Relaxed point defects in ScCuO2 (R-3m)

Each is one defect in a periodic cell, named by the atoms that it adds and removes. Nearby atoms may have rearranged, and its site needn't be the most stable one. Unless it was free, the lattice is the bulk crystal's, which may come from another functional.

One interstitial Cu atom (Cu33O64Sc32, charge +1), relaxed in r2SCAN:
129
Lattice="-12.8622 0 0 -6.4311 -11.139 0 -6.4311 -3.713 11.3539" pbc="T T T"
Sc -12.864 -11.134 0.023
Sc -9.646 -11.135 0.025
Sc -17.685 -8.357 0.003
Sc -16.074 -5.575 0.02
Sc -6.436 -5.575 0.028
Sc -14.464 -2.787 0.026
Sc -8.045 -2.787 0.023
Sc -9.647 -0.001 0.002
Sc 0 -0.001 0.001
O -16.074 -9.282 1.015
O -12.862 -9.276 1.014
O -9.648 -9.276 1.014
O -6.434 -9.282 1.014
O -14.464 -6.502 1.013
O -11.254 -6.499 1.011
O -8.047 -6.503 1.015
O -4.823 -6.509 1.029
O -12.855 -3.719 1.014
O -9.653 -3.719 1.014
O -6.411 -3.701 1.004
O -3.237 -3.704 1.003
O -4.824 -0.954 1.004
O -11.255 -0.932 1.013
O -8.046 -0.925 1.029
O -1.6 -0.925 1.028
Cu -20.898 -12.066 2.845
Cu -14.472 -12.067 2.846
Cu -16.074 -9.282 2.836
Cu -12.864 -9.286 2.831
Cu -9.645 -9.286 2.831
Cu -6.434 -9.282 2.836
Cu -17.685 -6.502 2.846
Cu -14.474 -6.499 2.831
Cu -11.254 -6.5 2.831
Cu -8.037 -6.5 2.832
Cu -12.862 -3.711 2.831
Cu -9.646 -3.711 2.831
Cu -6.413 -3.702 2.828
Cu -3.236 -3.703 2.827
Cu -4.824 -0.953 2.827
Cu -11.255 -0.933 2.835
O -12.864 -9.299 4.65
O -14.483 -6.492 4.65
O -20.901 -12.069 4.667
O -17.686 -12.075 4.659
O -14.469 -12.069 4.669
O -11.256 -12.075 4.651
O -19.3 -9.281 4.659
O -16.071 -9.28 4.659
O -9.646 -9.299 4.651
O -17.686 -6.498 4.669
O -11.254 -6.5 4.657
O -8.027 -6.493 4.651
O -16.084 -3.712 4.651
O -12.874 -3.706 4.65
O -9.635 -3.707 4.651
O -6.426 -3.711 4.652
Sc -12.898 -7.448 5.588
Sc -9.612 -7.449 5.59
Sc -11.255 -4.603 5.589
Sc -19.295 -12.988 5.686
Sc -16.078 -12.988 5.685
Sc -20.894 -10.218 5.686
Sc -17.685 -10.212 5.657
Sc -14.478 -10.218 5.686
Sc -11.255 -10.236 5.657
Sc -19.286 -7.432 5.686
Sc -16.086 -7.431 5.687
Sc -14.491 -4.63 5.657
Sc -8.019 -4.631 5.658
Sc -4.824 -4.641 5.679
Sc -6.43 -1.859 5.679
Sc -3.218 -1.859 5.674
O -19.289 -11.138 6.693
O -16.083 -11.138 6.694
O -12.856 -11.137 6.694
O -9.654 -11.14 6.692
O -17.686 -8.362 6.694
O -11.258 -8.365 6.706
O -14.453 -8.347 6.689
O -8.056 -8.347 6.69
O -16.072 -5.566 6.693
O -12.868 -5.567 6.704
O -9.642 -5.568 6.705
O -6.438 -5.568 6.694
O -14.473 -2.792 6.692
O -11.255 -2.806 6.689
O -8.039 -2.794 6.694
O -4.823 -2.786 6.696
Cu -11.251 -6.511 7.752
Cu -24.109 -13.922 8.516
Cu -19.282 -11.133 8.513
Cu -16.091 -11.132 8.513
Cu -12.816 -11.084 8.514
Cu -9.693 -11.107 8.512
Cu -11.281 -8.719 8.538
Cu -17.686 -8.371 8.513
Cu -14.463 -8.355 8.515
Cu -8.038 -8.349 8.516
Cu -16.01 -5.555 8.513
Cu -6.504 -5.561 8.514
Cu -13.152 -5.393 8.534
Cu -9.35 -5.392 8.536
Cu -8.067 -2.855 8.514
Cu -14.463 -2.841 8.512
Cu -11.251 -2.791 8.516
O -24.116 -13.925 10.335
O -20.899 -13.929 10.332
O -17.685 -13.932 10.338
O -14.473 -13.93 10.333
O -22.511 -11.137 10.332
O -19.294 -11.14 10.329
O -16.076 -11.14 10.329
O -12.859 -11.135 10.333
O -20.907 -8.351 10.337
O -17.685 -8.353 10.33
O -14.463 -8.352 10.338
O -11.257 -8.403 10.337
O -19.299 -5.57 10.333
O -16.071 -5.57 10.332
O -12.901 -5.546 10.335
O -9.607 -5.547 10.337
Sc -20.901 -12.069 11.345
Sc -17.685 -12.066 11.342
Sc -14.469 -12.069 11.344
Sc -19.291 -9.285 11.342
Sc -16.079 -9.284 11.342
Sc -17.685 -6.497 11.344
Sc -11.254 -6.499 11.287

Cu in place of one Sc atom (Cu33O64Sc31, charge -2), relaxed in r2SCAN:
128
Lattice="-12.8622 0 0 -6.4311 -11.139 0 -6.4311 -3.713 11.3539" pbc="T T T"
Cu -6.433 -11.12 0.01
Sc -17.714 -8.407 0.001
Sc -8.007 -8.408 0.001
Sc -9.646 -5.569 0
Sc -6.43 -5.583 0.007
Sc -3.214 -5.569 0
Sc -8.05 -2.777 0.007
Sc -4.81 -2.777 0.007
Sc -11.286 -2.73 0
Sc -1.576 -2.732 0
Sc -9.708 0.001 0
Sc -6.43 0 0
Sc -3.152 -0.002 0
O -16.066 -9.277 1.033
O -12.861 -9.277 1.023
O -9.656 -9.278 1.032
O -14.464 -6.502 1.023
O -11.259 -6.502 1.022
O -8.043 -6.485 1.015
O -4.817 -6.484 1.017
O -12.862 -3.727 1.032
O -9.638 -3.723 1.015
O -6.431 -3.713 1.014
O -3.224 -3.725 1.017
O -8.025 -0.93 1.017
O -4.836 -0.931 1.017
O -6.429 -9.143 1.075
O -11.143 -0.992 1.068
O -1.721 -0.996 1.069
Cu -16.074 -9.281 2.846
Cu -12.862 -9.28 2.839
Cu -9.647 -9.282 2.845
Cu -14.467 -6.5 2.839
Cu -11.257 -6.499 2.839
Cu -8.031 -6.509 2.833
Cu -4.829 -6.509 2.834
Cu -12.862 -3.716 2.845
Cu -9.652 -3.704 2.833
Cu -6.431 -3.713 2.831
Cu -3.21 -3.705 2.834
Cu -8.048 -0.928 2.834
Cu -4.813 -0.928 2.834
Cu -6.433 -9.213 2.866
Cu -11.199 -0.962 2.86
Cu -1.664 -0.963 2.861
O -20.895 -12.063 4.683
O -17.69 -12.063 4.683
O -14.472 -12.063 4.659
O -11.25 -12.063 4.659
O -19.293 -9.29 4.688
O -16.078 -9.283 4.67
O -12.862 -9.281 4.663
O -9.645 -9.283 4.668
O -17.683 -6.503 4.659
O -14.468 -6.498 4.663
O -11.255 -6.498 4.662
O -8.04 -6.503 4.658
O -16.071 -3.712 4.658
O -12.861 -3.712 4.668
O -9.651 -3.712 4.657
O -6.431 -3.712 4.652
Sc -19.293 -12.996 5.685
Sc -20.901 -10.211 5.689
Sc -17.684 -10.211 5.689
Sc -14.471 -10.213 5.677
Sc -11.253 -10.213 5.676
Sc -19.293 -7.426 5.679
Sc -16.08 -7.426 5.677
Sc -12.862 -7.426 5.677
Sc -9.643 -7.426 5.676
Sc -14.47 -4.639 5.677
Sc -11.252 -4.639 5.676
Sc -8.039 -4.642 5.668
Sc -4.822 -4.641 5.667
Sc -9.646 -1.857 5.677
Sc -6.43 -1.856 5.669
Sc -3.215 -1.857 5.677
O -19.292 -11.141 6.703
O -16.071 -11.141 6.697
O -12.862 -11.14 6.686
O -9.653 -11.141 6.696
O -14.468 -8.354 6.692
O -11.255 -8.354 6.691
O -17.682 -8.349 6.697
O -8.042 -8.348 6.696
O -16.078 -5.569 6.686
O -12.861 -5.571 6.691
O -9.646 -5.569 6.684
O -6.43 -5.562 6.671
O -14.473 -2.79 6.695
O -11.251 -2.789 6.695
O -8.033 -2.789 6.672
O -4.829 -2.789 6.671
Cu -24.059 -13.89 8.494
Cu -14.525 -13.89 8.495
Cu -19.292 -11.14 8.523
Cu -16.07 -11.149 8.522
Cu -12.862 -11.137 8.509
Cu -9.653 -11.148 8.52
Cu -14.467 -8.353 8.515
Cu -11.257 -8.353 8.515
Cu -17.691 -8.342 8.522
Cu -8.033 -8.342 8.52
Cu -19.29 -5.64 8.494
Cu -16.076 -5.57 8.509
Cu -12.862 -5.573 8.515
Cu -9.649 -5.571 8.507
Cu -14.481 -2.786 8.52
Cu -11.242 -2.786 8.52
O -24.002 -13.857 10.285
O -20.886 -13.921 10.337
O -17.697 -13.922 10.337
O -14.577 -13.861 10.287
O -22.499 -11.128 10.338
O -19.292 -11.139 10.34
O -16.084 -11.129 10.339
O -12.861 -11.127 10.322
O -20.905 -8.368 10.338
O -17.68 -8.367 10.339
O -14.464 -8.351 10.332
O -11.259 -8.351 10.331
O -19.294 -5.706 10.284
O -16.066 -5.575 10.323
O -12.861 -5.575 10.331
O -9.657 -5.576 10.321
Sc -20.913 -12.075 11.346
Sc -17.672 -12.075 11.347
Sc -19.293 -9.269 11.346
